Relaxed structures from a DFT study of Si on Al's site at the coherent twin boundary on (111) in Al3Sc (Pm-3m); a mirror twin

They can include metastable forms, forms that only their symmetry keeps from distorting, and reference structures, such as a clean host or a free molecule. Many lattices were held, and may come from another functional. Learned potentials proposed many of the starting structures, and made any amorphous part.

A periodic cell with the fault and a point defect at one site (125 Al, 42 Sc and 1 Si atoms), relaxed in r2SCAN:
168
Lattice="8.668 -5.0045 0 0 10.0089 0 0 0 32.944" pbc="T T T"
Al 1.444 -0.834 1.243
Al 4.337 -0.833 1.242
Al 7.223 -0.834 1.243
Al 0.001 1.665 1.242
Sc 2.892 1.668 1.242
Al 5.78 1.668 1.249
Al 1.447 4.17 1.243
Al 4.336 4.169 1.248
Al 7.224 4.169 1.249
Sc 0 6.672 1.244
Al 2.891 6.671 1.243
Sc 5.78 6.67 1.242
Al 4.339 -2.504 3.602
Al 7.223 -2.509 3.608
Sc 0.005 0 3.611
Al 2.895 0.004 3.608
Sc 5.781 -0.004 3.611
Al 1.449 2.499 3.602
Al 4.342 2.503 3.617
Al 7.218 2.506 3.622
Al -0.001 5.007 3.606
Sc 2.889 5.004 3.61
Al 5.782 4.997 3.617
Al 1.442 7.506 3.606
Al 2.879 3.337 5.936
Al 4.328 5.847 5.936
Al 5.785 -1.676 5.961
Al 1.454 0.833 5.961
Al 4.341 0.832 5.958
Al 7.226 0.831 5.953
Sc 0.009 3.333 5.977
Al 1.438 5.842 5.952
Al 7.229 5.833 5.958
Al 0.004 8.34 5.953
Sc 2.897 8.335 5.977
Sc 5.75 3.353 6.068
Al 1.387 -0.775 8.291
Al 4.421 -0.807 8.291
Al 7.143 -0.814 8.291
Al 5.802 1.52 8.291
Al 0.02 1.579 8.291
Sc 2.936 1.718 8.291
Sc 8.665 1.67 8.291
Al 1.526 4.235 8.291
Al 7.364 4.225 8.291
Si 4.152 4.276 8.291
Al 2.875 6.57 8.291
Sc 5.759 6.607 8.291
Sc 5.75 3.353 10.513
Al 5.785 -1.676 10.62
Al 1.454 0.833 10.62
Al 4.341 0.832 10.624
Al 7.226 0.831 10.629
Sc 0.009 3.333 10.605
Al 2.879 3.337 10.645
Al 1.438 5.842 10.63
Al 4.328 5.847 10.645
Al 7.229 5.833 10.624
Al 0.004 8.34 10.629
Sc 2.897 8.335 10.605
Al 4.339 -2.504 12.98
Al 7.223 -2.509 12.974
Sc 0.005 0 12.97
Al 2.895 0.004 12.974
Sc 5.781 -0.004 12.97
Al 1.449 2.499 12.98
Al 4.342 2.503 12.965
Al 7.218 2.506 12.96
Al -0.001 5.007 12.976
Sc 2.889 5.004 12.972
Al 5.782 4.997 12.965
Al 1.442 7.506 12.976
Al 1.444 -0.834 15.339
Al 4.337 -0.833 15.34
Al 7.223 -0.834 15.339
Al 0.001 1.665 15.34
Sc 2.892 1.668 15.34
Al 5.78 1.668 15.333
Al 1.447 4.17 15.339
Al 4.336 4.169 15.334
Al 7.224 4.169 15.333
Sc 0 6.672 15.338
Al 2.891 6.671 15.339
Sc 5.78 6.67 15.34
Al 7.224 -4.171 17.7
Sc 2.889 -1.668 17.699
Al 5.779 -1.668 17.701
Al 1.444 0.834 17.701
Al 4.335 0.834 17.7
Al 7.222 0.834 17.7
Sc 0 3.336 17.699
Al 2.889 3.337 17.7
Sc 5.778 3.336 17.694
Al 1.445 5.838 17.7
Al 4.333 5.838 17.7
Al 0 8.342 17.7
Sc 8.666 -5.004 20.071
Al 4.331 -2.501 20.063
Al 7.223 -2.501 20.063
Al 2.888 -0.001 20.063
Sc 5.777 0.001 20.071
Al 8.667 -0.001 20.062
Al 1.442 2.504 20.063
Al 4.334 2.504 20.062
Al 7.221 2.504 20.061
Sc 2.888 5.005 20.07
Al 5.777 5.003 20.062
Al 1.445 7.508 20.062
Sc 5.776 -3.335 22.433
Al 8.666 -3.333 22.417
Al 1.444 -0.834 22.416
Al 4.33 -0.834 22.417
Al 7.223 -0.834 22.416
Sc 2.887 1.67 22.433
Al 5.776 1.671 22.417
Sc 8.665 1.67 22.433
Al 1.441 4.171 22.416
Al 4.333 4.171 22.416
Al 7.219 4.171 22.417
Al 2.887 6.676 22.416
Al 7.295 -4.211 24.763
Sc 2.887 -1.667 24.763
Sc 8.666 -1.667 24.763
Al 5.776 -1.581 24.763
Al 1.368 0.793 24.763
Al 4.405 0.793 24.763
Al 7.148 0.793 24.763
Sc 5.776 3.338 24.763
Al 2.887 3.422 24.763
Al 8.666 3.422 24.763
Al 1.515 5.798 24.763
Al 4.258 5.798 24.763
Sc 5.776 -3.335 27.092
Al 8.666 -3.333 27.109
Al 1.444 -0.834 27.109
Al 4.33 -0.834 27.109
Al 7.223 -0.834 27.109
Sc 2.887 1.67 27.092
Al 5.776 1.671 27.109
Sc 8.665 1.67 27.093
Al 1.441 4.171 27.109
Al 4.333 4.171 27.11
Al 7.219 4.171 27.109
Al 2.887 6.676 27.109
Sc 8.666 -5.004 29.455
Al 4.331 -2.501 29.463
Al 7.223 -2.501 29.463
Al 2.888 -0.001 29.463
Sc 5.777 0.001 29.455
Al 8.667 -0.001 29.463
Al 1.442 2.504 29.463
Al 4.334 2.504 29.464
Al 7.221 2.504 29.464
Sc 2.888 5.005 29.456
Al 5.777 5.003 29.464
Al 1.445 7.508 29.463
Al 7.224 -4.171 31.826
Sc 2.889 -1.668 31.827
Al 5.779 -1.668 31.825
Al 1.444 0.834 31.825
Al 4.335 0.834 31.826
Al 7.222 0.834 31.826
Sc 0 3.336 31.827
Al 2.889 3.337 31.825
Sc 5.778 3.336 31.832
Al 1.445 5.838 31.826
Al 4.333 5.838 31.825
Al 0 8.342 31.826

A periodic cell with the fault and a point defect at one site (125 Al, 42 Sc and 1 Si atoms), relaxed in r2SCAN:
168
Lattice="8.668 -5.0045 0 0 10.0089 0 0 0 32.944" pbc="T T T"
Sc 5.784 -3.334 1.24
Al 1.446 -0.828 1.246
Al 4.341 -0.831 1.239
Al 7.23 -0.834 1.243
Al 0.006 1.666 1.246
Sc 2.896 1.672 1.238
Al 5.786 1.671 1.241
Al 1.451 4.175 1.239
Al 4.34 4.176 1.241
Sc 0.004 6.676 1.24
Al 2.893 6.678 1.243
Al 7.237 4.178 1.252
Al 4.337 -2.499 3.606
Al 7.227 -2.503 3.602
Al 2.905 0.011 3.589
Sc 5.783 0.001 3.605
Al 1.462 2.511 3.589
Al 4.338 2.505 3.599
Al 7.233 2.505 3.601
Al 0.005 5.006 3.606
Sc 2.893 5.008 3.605
Al 5.786 5.011 3.601
Al 1.446 7.51 3.602
Sc 0.032 0.018 3.659
Al 5.778 -1.67 5.947
Si 1.461 0.844 5.939
Al 4.351 0.839 5.936
Al 7.233 0.822 5.947
Al 2.902 3.348 5.936
Al 1.443 5.839 5.947
Al 4.328 5.853 5.947
Sc 2.859 -1.617 5.967
Sc 0.029 3.284 5.967
Sc 5.777 3.335 5.967
Al 8.653 3.319 5.957
Al 7.201 5.835 5.957
Sc 2.855 1.649 8.24
Al 8.651 -3.438 8.298
Al 4.404 -0.792 8.285
Al 7.147 -0.794 8.281
Al 5.77 1.575 8.287
Sc 8.665 1.665 8.29
Al 1.516 4.21 8.285
Al 4.249 4.21 8.287
Al 7.292 4.21 8.288
Al 2.886 6.586 8.281
Sc 5.775 6.671 8.29
Al 1.348 9.211 8.298
Al 5.77 -1.672 10.632
Sc 8.658 -1.672 10.609
Al 1.441 0.832 10.622
Al 4.321 0.832 10.619
Al 7.216 0.832 10.63
Al 2.881 3.326 10.619
Sc 5.773 3.333 10.608
Al 8.662 3.326 10.637
Al 1.437 5.833 10.632
Al 4.329 5.833 10.63
Al 7.212 5.839 10.637
Sc 2.881 8.334 10.609
Al 7.216 -2.505 12.982
Al 2.883 -0.002 12.979
Sc 5.771 -0.003 12.972
Al 8.662 -0.002 12.981
Al 1.44 2.498 12.979
Al 4.324 2.497 12.977
Al 7.218 2.498 12.982
Sc 2.883 4.999 12.972
Al 5.772 5.002 12.982
Sc 8.663 5.001 12.974
Al 1.438 7.502 12.982
Al 4.329 7.502 12.981
Al 8.663 -3.34 15.342
Al 4.33 -0.836 15.342
Al 7.217 -0.836 15.343
Sc 2.884 1.665 15.343
Al 5.773 1.664 15.343
Sc 8.663 1.665 15.345
Al 1.441 4.168 15.342
Al 4.327 4.168 15.343
Al 7.22 4.168 15.343
Al 2.885 6.668 15.343
Sc 5.773 6.669 15.345
Al 1.439 9.173 15.342
Al 5.776 -1.669 17.704
Sc 8.665 -1.67 17.701
Al 1.441 0.832 17.704
Al 4.332 0.832 17.704
Al 7.219 0.832 17.704
Al 2.887 3.336 17.704
Sc 5.776 3.335 17.701
Al 8.665 3.336 17.704
Al 1.443 5.836 17.704
Al 4.33 5.836 17.704
Al 7.221 5.836 17.704
Sc 2.886 8.339 17.701
Al 7.224 -2.502 20.066
Sc 0 0 20.073
Al 2.889 -0.003 20.065
Sc 5.778 0 20.073
Al 8.667 -0.002 20.066
Al 1.442 2.503 20.065
Al 4.335 2.503 20.066
Al 7.221 2.503 20.066
Sc 2.889 5.004 20.073
Al 5.778 5.002 20.066
Al 1.446 7.507 20.066
Al 4.332 7.507 20.066
Sc 5.78 -3.335 22.437
Al 1.447 -0.835 22.418
Al 4.333 -0.835 22.418
Al 7.226 -0.834 22.418
Al 0.001 1.671 22.418
Sc 2.891 1.669 22.436
Al 5.78 1.671 22.419
Al 1.444 4.17 22.418
Al 4.337 4.17 22.419
Al 7.223 4.17 22.418
Sc 0.001 6.673 22.437
Al 2.89 6.675 22.418
Al 7.3 -4.212 24.764
Sc 2.892 -1.666 24.764
Al 5.781 -1.581 24.764
Al 1.373 0.793 24.764
Al 4.411 0.793 24.764
Al 7.151 0.792 24.765
Sc 0.003 3.338 24.764
Sc 5.781 3.338 24.764
Al 2.892 3.424 24.764
Al 1.521 5.797 24.764
Al 4.262 5.797 24.765
Al 0.002 8.428 24.764
Sc 5.782 -3.334 27.092
Al 1.45 -0.833 27.11
Al 4.336 -0.833 27.109
Al 7.229 -0.833 27.11
Al 0.003 1.672 27.11
Sc 2.893 1.67 27.091
Al 5.782 1.672 27.11
Al 1.447 4.172 27.109
Al 4.339 4.171 27.11
Al 7.225 4.171 27.11
Sc 0.004 6.675 27.092
Al 2.893 6.677 27.11
Al 4.337 -2.498 29.462
Al 7.23 -2.499 29.463
Sc 0.005 0.003 29.457
Al 2.894 0.001 29.462
Sc 5.784 0.003 29.455
Al 1.448 2.506 29.462
Al 4.34 2.506 29.462
Al 7.226 2.506 29.463
Al 0.005 5.005 29.462
Sc 2.894 5.008 29.455
Al 5.783 5.005 29.463
Al 1.451 7.511 29.463
Al 7.231 -4.168 31.826
Sc 2.894 -1.665 31.828
Al 5.784 -1.665 31.823
Al 1.448 0.836 31.825
Al 4.34 0.836 31.822
Al 7.228 0.837 31.824
Sc 0.005 3.339 31.828
Al 2.895 3.341 31.822
Sc 5.785 3.34 31.829
Al 1.45 5.842 31.823
Al 4.339 5.841 31.824
Al 0.006 8.346 31.826

A periodic cell with the fault and a point defect at one site (125 Al, 42 Sc and 1 Si atoms), relaxed in r2SCAN:
168
Lattice="8.668 -5.0045 0 0 10.0089 0 0 0 32.944" pbc="T T T"
Sc 5.78 -3.333 1.234
Al 1.45 -0.83 1.24
Al 4.336 -0.83 1.24
Al 7.224 -0.831 1.245
Al 0.006 1.671 1.24
Al 5.793 1.674 1.225
Al 1.449 4.17 1.24
Al 4.346 4.18 1.225
Al 7.229 4.174 1.236
Sc 0.003 6.673 1.234
Al 2.892 6.672 1.245
Sc 2.918 1.685 1.286
Al 4.334 -2.503 3.594
Al 7.215 -2.49 3.594
Sc -0.001 0 3.603
Al 2.875 -0.013 3.605
Sc 5.748 0.051 3.601
Al 1.426 2.496 3.605
Si 4.33 2.5 3.596
Al 7.243 2.506 3.581
Al -0.001 5.005 3.594
Sc 2.918 4.953 3.601
Al 5.792 5.02 3.581
Al 1.451 7.493 3.594
Al 5.775 -1.67 5.936
Al 1.441 0.832 5.945
Al 7.222 0.836 5.94
Sc 5.749 3.319 5.9
Al 8.661 3.33 5.941
Al 1.442 5.836 5.936
Al 4.335 5.837 5.94
Al 7.214 5.835 5.941
Sc 8.665 -1.669 5.963
Al 4.318 0.827 5.955
Al 2.875 3.326 5.955
Sc 2.887 8.338 5.963
Al 8.661 -3.427 8.286
Al 4.406 -0.791 8.288
Al 7.144 -0.788 8.284
Al 5.776 1.591 8.283
Sc 2.884 1.665 8.287
Sc 8.667 1.666 8.285
Al 1.518 4.211 8.288
Al 4.266 4.206 8.283
Al 7.281 4.204 8.277
Al 2.89 6.581 8.284
Sc 5.776 6.673 8.285
Al 1.362 9.214 8.286
Al 5.776 -1.671 10.632
Sc 8.665 -1.67 10.61
Al 1.443 0.833 10.633
Al 4.33 0.834 10.633
Al 7.223 0.834 10.631
Al 2.887 3.333 10.633
Sc 5.776 3.335 10.617
Al 8.665 3.332 10.632
Al 1.441 5.837 10.632
Al 4.334 5.838 10.631
Al 7.218 5.838 10.632
Sc 2.886 8.339 10.61
Al 7.221 -2.504 12.983
Al 2.888 0.001 12.984
Sc 5.777 -0.001 12.976
Al 8.666 0 12.984
Al 1.444 2.5 12.984
Al 4.331 2.5 12.985
Al 7.223 2.5 12.985
Sc 2.888 5.003 12.976
Al 5.777 5.006 12.985
Sc 8.666 5.003 12.976
Al 1.442 7.506 12.983
Al 4.333 7.505 12.984
Sc 5.778 -3.336 15.347
Al 1.443 -0.834 15.344
Al 4.334 -0.834 15.344
Al 7.222 -0.834 15.345
Al -0.001 1.667 15.344
Sc 2.889 1.668 15.348
Al 5.778 1.666 15.345
Al 1.445 4.171 15.344
Al 4.332 4.171 15.345
Al 7.224 4.171 15.345
Sc -0.001 6.672 15.347
Al 2.888 6.671 15.345
Al 7.224 -4.171 17.706
Sc 2.889 -1.668 17.703
Al 5.779 -1.667 17.706
Al 1.443 0.833 17.706
Al 4.335 0.833 17.706
Al 7.222 0.833 17.706
Sc 0 3.336 17.703
Al 2.889 3.337 17.706
Sc 5.779 3.336 17.704
Al 1.446 5.838 17.706
Al 4.333 5.838 17.706
Al 0 8.342 17.706
Al 4.332 -2.501 20.068
Al 7.225 -2.501 20.068
Sc 0 0 20.075
Al 2.889 -0.002 20.067
Sc 5.779 0 20.075
Al 1.443 2.503 20.067
Al 4.336 2.503 20.068
Al 7.222 2.503 20.068
Al 0 5.003 20.068
Sc 2.889 5.004 20.075
Al 5.779 5.003 20.068
Al 1.447 7.508 20.068
Sc 5.779 -3.336 22.438
Al 1.447 -0.835 22.42
Al 4.333 -0.835 22.42
Al 7.225 -0.834 22.42
Al 0 1.67 22.42
Sc 2.89 1.669 22.438
Al 5.779 1.67 22.42
Al 1.443 4.17 22.42
Al 4.336 4.17 22.42
Al 7.222 4.17 22.42
Sc 0.001 6.673 22.438
Al 2.89 6.675 22.42
Al 7.299 -4.213 24.765
Sc 2.89 -1.668 24.765
Al 5.78 -1.581 24.765
Al 1.371 0.792 24.766
Al 4.409 0.792 24.766
Al 7.15 0.792 24.765
Sc 0.001 3.337 24.765
Sc 5.78 3.337 24.765
Al 2.89 3.423 24.766
Al 1.52 5.796 24.765
Al 4.261 5.796 24.765
Al 0.001 8.428 24.765
Sc 5.78 -3.335 27.092
Al 1.448 -0.834 27.111
Al 4.334 -0.834 27.111
Al 7.227 -0.834 27.11
Al 0.002 1.671 27.111
Sc 2.891 1.669 27.095
Al 5.78 1.671 27.11
Al 1.445 4.17 27.111
Al 4.337 4.17 27.11
Al 7.223 4.17 27.111
Sc 0.002 6.673 27.092
Al 2.891 6.675 27.11
Al 4.334 -2.499 29.462
Al 7.229 -2.5 29.463
Sc 0.003 0.002 29.457
Al 2.892 0.001 29.466
Sc 5.781 0.002 29.456
Al 1.447 2.504 29.466
Al 4.338 2.504 29.464
Al 7.225 2.504 29.461
Al 0.003 5.003 29.462
Sc 2.892 5.005 29.456
Al 5.781 5.004 29.461
Al 1.45 7.51 29.463
Al 7.23 -4.168 31.823
Sc 2.892 -1.666 31.829
Al 5.78 -1.662 31.824
Al 1.453 0.839 31.834
Al 4.335 0.838 31.827
Al 7.226 0.834 31.821
Sc 0.003 3.337 31.829
Al 2.893 3.335 31.827
Sc 5.783 3.339 31.825
Al 1.451 5.836 31.824
Al 4.335 5.841 31.821
Al 0.005 8.345 31.823

A periodic cell with the fault and a point defect at one site (125 Al, 42 Sc and 1 Si atoms), relaxed in r2SCAN:
168
Lattice="8.668 -5.0045 0 0 10.0089 0 0 0 32.944" pbc="T T T"
Al 1.462 -0.827 1.223
Al 4.343 -0.846 1.235
Al 7.223 -0.833 1.235
Al 0.015 1.679 1.223
Sc 2.89 1.668 1.232
Al 5.764 1.654 1.247
Sc 8.637 1.722 1.232
Al 1.439 4.184 1.235
Al 4.315 4.165 1.247
Si 7.226 4.172 1.234
Sc 5.81 6.619 1.232
Al 2.89 6.672 1.235
Sc 8.639 4.988 3.549
Al 7.221 -2.507 3.589
Al 2.883 -0.003 3.59
Sc 5.777 -0.003 3.601
Al 8.665 0.002 3.585
Al 1.439 2.499 3.59
Al 4.329 2.499 3.593
Al 7.209 2.493 3.604
Sc 2.886 5.004 3.601
Al 5.764 4.997 3.604
Al 1.439 7.507 3.589
Al 4.334 7.503 3.585
Al 5.777 -1.674 5.941
Al 1.437 0.83 5.931
Al 4.328 0.832 5.942
Al 7.222 0.832 5.943
Al 2.884 3.333 5.942
Al 8.665 3.336 5.937
Al 1.439 5.841 5.941
Al 4.331 5.839 5.943
Al 7.222 5.836 5.937
Sc 8.666 -1.669 5.959
Sc 5.774 3.333 5.961
Sc 2.888 8.339 5.959
Al 8.665 -3.425 8.284
Al 4.405 -0.793 8.286
Al 7.147 -0.793 8.287
Al 5.776 1.581 8.288
Sc 2.886 1.666 8.285
Sc 8.666 1.667 8.287
Al 1.516 4.211 8.286
Al 4.258 4.212 8.288
Al 7.295 4.212 8.286
Al 2.886 6.586 8.287
Sc 5.776 6.671 8.287
Al 1.367 9.216 8.284
Al 5.777 -1.672 10.633
Sc 8.666 -1.669 10.614
Al 1.444 0.834 10.631
Al 4.33 0.834 10.632
Al 7.223 0.834 10.632
Al 2.887 3.333 10.632
Sc 5.777 3.335 10.615
Al 8.666 3.333 10.632
Al 1.441 5.839 10.633
Al 4.334 5.839 10.632
Al 7.22 5.839 10.632
Sc 2.887 8.34 10.614
Al 7.22 -2.504 12.985
Al 2.888 0.001 12.985
Sc 5.777 -0.001 12.977
Al 8.667 0.001 12.986
Al 1.445 2.501 12.985
Al 4.331 2.501 12.985
Al 7.224 2.501 12.985
Sc 2.888 5.003 12.977
Al 5.777 5.005 12.985
Sc 8.667 5.004 12.977
Al 1.442 7.505 12.985
Al 4.334 7.505 12.986
Al 1.443 -0.834 15.346
Al 4.334 -0.834 15.345
Al 7.221 -0.834 15.346
Al -0.001 1.666 15.346
Sc 2.888 1.668 15.349
Al 5.778 1.667 15.346
Sc 8.667 1.668 15.349
Al 1.444 4.17 15.345
Al 4.332 4.17 15.346
Al 7.224 4.171 15.346
Al 2.888 6.671 15.346
Sc 5.778 6.672 15.349
Al 7.224 -4.171 17.707
Sc 2.889 -1.668 17.704
Al 5.778 -1.667 17.707
Al 1.443 0.833 17.708
Al 4.335 0.833 17.707
Al 7.222 0.833 17.707
Sc 0 3.336 17.704
Al 2.889 3.337 17.707
Sc 5.778 3.336 17.705
Al 1.445 5.838 17.707
Al 4.333 5.838 17.707
Al 0 8.342 17.707
Al 4.333 -2.501 20.068
Al 7.225 -2.501 20.069
Sc 0 0 20.076
Al 2.89 -0.002 20.068
Sc 5.779 0 20.076
Al 1.443 2.503 20.068
Al 4.336 2.503 20.068
Al 7.222 2.503 20.069
Al 0.001 5.003 20.068
Sc 2.89 5.005 20.076
Al 5.779 5.003 20.069
Al 1.447 7.508 20.069
Sc 5.78 -3.336 22.438
Al 1.447 -0.834 22.421
Al 4.334 -0.834 22.421
Al 7.226 -0.834 22.421
Al 0.001 1.671 22.421
Sc 2.891 1.669 22.438
Al 5.78 1.671 22.421
Al 1.444 4.17 22.421
Al 4.337 4.17 22.421
Al 7.223 4.17 22.421
Sc 0.001 6.674 22.438
Al 2.891 6.675 22.421
Al 7.3 -4.212 24.766
Sc 2.891 -1.667 24.766
Al 5.781 -1.581 24.765
Al 1.372 0.792 24.767
Al 4.41 0.792 24.767
Al 7.151 0.793 24.766
Sc 0.002 3.338 24.766
Sc 5.78 3.337 24.768
Al 2.891 3.423 24.767
Al 1.521 5.797 24.765
Al 4.262 5.797 24.766
Al 0.002 8.428 24.766
Sc 5.781 -3.335 27.093
Al 1.449 -0.834 27.11
Al 4.335 -0.833 27.111
Al 7.227 -0.832 27.11
Al 0.002 1.672 27.11
Sc 2.892 1.67 27.095
Al 5.781 1.673 27.114
Al 1.446 4.171 27.111
Al 4.339 4.17 27.114
Al 7.224 4.171 27.112
Sc 0.002 6.674 27.093
Al 2.892 6.675 27.11
Al 4.338 -2.503 29.465
Al 7.227 -2.498 29.462
Sc 0.006 0.003 29.453
Al 2.895 0.001 29.463
Sc 5.781 0.001 29.456
Al 1.448 2.507 29.463
Al 4.345 2.509 29.474
Al 7.222 2.507 29.468
Al 0.001 5.008 29.465
Sc 2.892 5.006 29.456
Al 5.782 5.001 29.468
Al 1.45 7.508 29.462
Al 7.24 -4.161 31.809
Sc 2.893 -1.668 31.822
Al 5.782 -1.667 31.828
Al 1.449 0.836 31.821
Al 4.342 0.836 31.824
Al 7.223 0.838 31.825
Sc 0.002 3.34 31.822
Al 2.896 3.342 31.824
Al 1.448 5.841 31.828
Al 4.337 5.837 31.825
Al 0.016 8.351 31.809
Sc 5.808 3.354 31.875
